Relaxed structures from a DFT study of gaseous TiF2Cl2; name: dichlorodifluorotitanium

They can include metastable forms and fragments. An ion may have rearranged or come apart. Learned potentials proposed many of the starting structures.

The neutral form of TiF2Cl2 (2 Cl, 2 F and 1 Ti atoms, singlet), relaxed in ωB97X-D3(BJ):
5
pbc="F F F"
Ti -0.013 -0.015 0.093
F 0.086 1.188 1.339
F -0.411 -1.54 0.817
Cl -1.557 0.54 -1.324
Cl 1.895 -0.172 -0.924

The cation of TiF2Cl2 (2 Cl, 2 F and 1 Ti atoms, charge +1, doublet), relaxed in ωB97X-D3(BJ):
5
pbc="F F F"
Ti -0.037 -0.053 0.347
F 0.043 1.206 1.483
F -0.308 -1.588 1.017
Cl -1.16 0.404 -1.534
Cl 1.462 0.031 -1.313

The anion of TiF2Cl2 (2 Cl, 2 F and 1 Ti atoms, charge -1, doublet), relaxed in ωB97X-D3(BJ):
5
pbc="F F F"
Ti -0.026 -0.036 0.177
F 0.131 1.312 1.393
F -0.442 -1.738 0.678
Cl -1.684 0.623 -1.319
Cl 2.021 -0.161 -0.928
